Relaxed surfaces of NdTaO4 (P21/c)

Miller indices refer to the conventional cell with roughly a = 7.6 Å, b = 5.5 Å, c = 7.7 Å, beta = 100.0°. A slab's termination, or an adsorbate's site, needn't be the most stable one. Unless it was free, the lattice is the bulk crystal's, which may come from another functional.

A (100) slab (8 Nd, 32 O and 8 Ta atoms), relaxed in r2SCAN:
48
Lattice="5.49 0 0 0 7.7218 0 0 0 28.7699" pbc="T T F"
O 2.771 2.046 7.823
O 5.464 5.907 7.823
O 0.026 2.372 8.181
O 2.719 6.233 8.181
Nd 1.262 0.323 8.357
Nd 1.483 4.184 8.357
Ta 4.01 2.131 9.3
Ta 4.225 5.992 9.3
O 4.624 0.203 9.39
O 3.611 4.064 9.39
O 2.234 1.433 10.237
O 0.511 5.294 10.237
O 4.984 2.359 11.064
O 3.251 6.22 11.064
Ta 1.254 1.768 11.911
O 1.921 3.648 11.877
Ta 1.491 5.629 11.911
O 0.824 7.509 11.877
O 2.684 1.449 13.143
O 0.061 5.31 13.143
Nd 3.978 3.547 13.221
Nd 4.257 7.408 13.221
O 0.072 1.812 13.524
O 2.673 5.673 13.524
O 2.817 3.371 15.246
O 5.418 7.231 15.246
Nd 1.233 1.635 15.549
Nd 1.512 5.496 15.549
O 5.429 3.734 15.627
O 2.806 7.594 15.627
O 4.666 1.534 16.893
Ta 3.999 3.414 16.858
O 3.569 5.395 16.893
Ta 4.236 7.275 16.858
O 2.239 2.823 17.706
O 0.506 6.684 17.706
O 4.979 3.749 18.533
O 3.256 7.61 18.533
O 0.866 1.118 19.38
O 1.879 4.979 19.38
Ta 1.265 3.051 19.47
Ta 1.48 6.912 19.47
Nd 4.228 0.998 20.413
Nd 4.007 4.859 20.413
O 2.771 2.81 20.589
O 5.464 6.671 20.589
O 0.026 3.136 20.947
O 2.719 6.997 20.947

A (012) slab (16 Nd, 64 O and 16 Ta atoms), relaxed in r2SCAN:
96
Lattice="7.6152 0 0 -1.34 13.3563 0 0 0 28.2603" pbc="T T F"
O 2.049 0.864 7.886
O 2.935 3.643 8.296
O 1.817 10.394 8.507
O 6.566 9.631 8.649
O 6.418 4.697 8.686
O 4.718 7.08 8.706
O 5.215 0.658 9.006
Ta 1.735 2.32 8.967
O 0.134 7.148 9.175
Nd 1.943 12.697 9.171
Ta 0.613 9.145 9.258
Nd 5.054 2.999 9.433
Nd 2.533 5.904 9.395
O -0.114 1.729 9.46
Nd 4.379 9.345 9.566
Ta 6.067 6.199 9.678
O 2.378 8.169 9.924
O 4.336 11.707 10.049
Ta 5.392 13.323 10.038
O 2.871 1.646 10.249
O 1.263 3.96 10.309
O 4.435 5.155 10.433
O -0.504 12.429 10.364
O 5.771 7.987 11.046
O 0.507 9.803 11.012
O 6.799 5.372 11.544
O 1.817 12.497 11.498
O 2.045 6.029 11.745
O 6.387 0.35 11.811
O 5.016 2.761 11.778
O 3.82 9.589 11.973
Ta 0.847 4.549 12.055
Ta 0.162 11.525 12.141
Nd 1.917 8.317 12.337
Nd 2.511 1.441 12.568
O 0.187 2.65 12.587
O 6.092 10.631 12.602
Nd 3.729 11.818 12.639
Nd 4.417 4.986 12.762
Ta 5.483 8.68 12.772
O 2.485 3.724 13.032
Ta 6.069 1.992 13.162
O 4.238 7.309 13.283
O 1.387 10.598 13.297
O -0.124 12.921 13.407
O -0.493 7.958 13.51
O 4.476 0.815 13.578
O 0.559 5.334 14.008
O 5.716 3.509 14.252
O 1.8 8.028 14.683
O 6.768 0.885 14.75
O 5.059 9.279 14.853
O 2.038 1.534 14.977
O 3.549 11.601 14.964
Ta 0.206 6.851 15.098
O 3.79 5.119 15.228
Ta 0.792 0.164 15.488
Nd 1.858 3.857 15.499
Nd 1.207 10.382 15.622
O 6.088 6.193 15.673
Nd 3.764 7.402 15.692
O -1.157 11.569 15.658
Nd 4.358 0.526 15.924
Ta 4.774 10.674 16.119
Ta 5.429 4.294 16.205
O 1.115 12.611 16.288
O -0.111 8.494 16.45
O 4.231 2.814 16.515
O 1.259 6.083 16.483
O 7.092 3.471 16.716
O 3.119 9.703 16.763
O 0.504 0.856 17.214
O 4.429 12.396 17.248
O 1.841 3.688 17.827
O 5.439 9.771 17.896
O 5.012 4.883 17.951
O 3.404 7.197 18.012
Ta -0.457 8.877 18.222
O 0.599 10.492 18.211
O 3.897 0.674 18.337
Ta 0.208 2.644 18.582
Nd 0.556 12.854 18.695
Nd 1.221 5.844 18.828
O 6.389 7.114 18.8
Nd 3.743 2.939 18.865
Ta 4.322 13.054 19.002
O 6.141 1.695 19.086
Nd 2.993 9.502 19.09
Ta 4.541 6.523 19.293
O 1.06 8.185 19.254
O 1.557 1.763 19.554
O -0.143 4.146 19.574
O 5.984 12.569 19.612
O 3.119 11.806 19.753
O 3.341 5.2 19.965
O 4.227 7.979 20.374

A (001) slab (8 Nd, 32 O and 8 Ta atoms), relaxed in r2SCAN:
48
Lattice="5.49 0 0 0 7.6152 0 0 0 29.8742" pbc="T T F"
O 1.915 2.183 7.72
Nd 3.925 3.379 8.197
O 5.336 5.581 8.275
O 4.964 0.869 8.654
O 2.852 5.301 8.651
Ta 4.121 6.765 9.044
Ta 1.31 1.625 9.364
O 2.294 7.601 9.548
O 0.021 3.16 9.82
O 2.677 2.841 10.108
Nd 1.247 5.086 10.303
O 4.763 6.493 10.754
O 0.854 1.271 11.518
Nd 4.269 2.536 11.88
O 2.783 4.999 12.096
O 5.388 4.501 12.434
O 3.288 0.201 12.664
Ta 4.191 6.089 12.783
Ta 1.445 0.908 13.287
O 0.521 6.806 13.415
O 2.66 2.499 13.622
O 0.049 2.047 13.935
Nd 1.513 4.43 14.183
O 3.566 5.725 14.539
O 1.924 0.551 15.335
Nd 3.977 1.845 15.691
O 5.441 4.229 15.939
O 2.83 3.777 16.252
O 4.969 7.085 16.459
Ta 4.045 5.368 16.587
Ta 1.299 0.186 17.091
O 2.202 6.074 17.21
O 0.102 1.774 17.44
O 2.707 1.276 17.778
Nd 1.221 3.739 17.994
O 4.636 5.004 18.356
O 0.727 7.397 19.12
Nd 4.243 1.189 19.572
O 2.813 3.434 19.767
O 5.469 3.115 20.054
O 3.196 6.29 20.326
Ta 4.18 4.651 20.51
Ta 1.369 7.126 20.83
O 2.638 0.974 21.223
O 0.526 5.406 21.22
O 0.154 0.694 21.6
Nd 1.565 2.896 21.677
O 3.576 4.092 22.154

A (10-2) slab (12 Nd, 48 O and 12 Ta atoms), relaxed in r2SCAN:
72
Lattice="5.49 0 0 0 15.8359 0 0 0 26.0936" pbc="T T F"
O 0.494 7.806 7.718
O 2.251 15.724 7.718
Nd 4.288 6.298 8.33
Nd 3.947 14.216 8.33
O 0.104 4.49 8.648
O 2.641 12.408 8.648
O 0.283 1.794 8.714
O 2.462 9.712 8.714
O 3.025 4.286 8.977
O 5.21 12.204 8.977
Ta 1.591 0.527 9.307
Ta 1.154 8.445 9.307
Ta 4.441 3.113 9.399
Ta 3.794 11.031 9.399
O 2.565 7.084 9.671
O 0.18 15.002 9.671
O 3.219 1.588 9.81
O 5.017 9.506 9.81
O 5.465 6.915 10.198
O 2.77 14.833 10.198
Nd 1.426 5.067 10.658
Nd 1.319 12.985 10.658
O 4.881 3.633 11.108
O 3.354 11.551 11.108
O 0.924 1.189 11.357
O 1.821 9.107 11.357
Nd 3.892 7.882 11.68
Nd 4.343 15.8 11.68
O 2.995 5.857 12.259
O 5.24 13.775 12.259
O 2.426 3.365 12.427
O 0.319 11.283 12.427
O 0.137 5.517 12.75
O 2.608 13.435 12.75
Ta 4.146 4.37 13.022
Ta 4.089 12.288 13.022
Ta 1.401 1.822 13.071
Ta 1.344 9.739 13.071
O 2.882 0.674 13.344
O 5.353 8.592 13.344
O 5.171 2.826 13.667
O 3.064 10.744 13.667
O 0.25 0.334 13.835
O 2.495 8.252 13.835
Nd 1.598 6.227 14.414
Nd 1.147 14.145 14.414
O 3.669 5.003 14.737
O 4.566 12.921 14.737
O 2.136 2.558 14.986
O 0.609 10.476 14.986
Nd 4.171 1.124 15.435
Nd 4.065 9.042 15.435
O 0.025 7.194 15.895
O 2.72 15.112 15.895
O 0.474 4.603 16.283
O 2.271 12.521 16.283
O 2.925 7.025 16.423
O 5.31 14.943 16.423
Ta 1.696 3.078 16.695
Ta 1.049 10.996 16.695
Ta 4.336 5.664 16.787
Ta 3.899 13.582 16.787
O 0.28 1.905 17.116
O 2.465 9.823 17.116
O 2.849 1.701 17.446
O 3.028 4.397 17.38
O 5.386 9.619 17.446
O 5.207 12.315 17.38
Nd 1.202 7.811 17.764
Nd 1.543 15.729 17.764
O 4.996 6.303 18.375
O 3.239 14.221 18.375
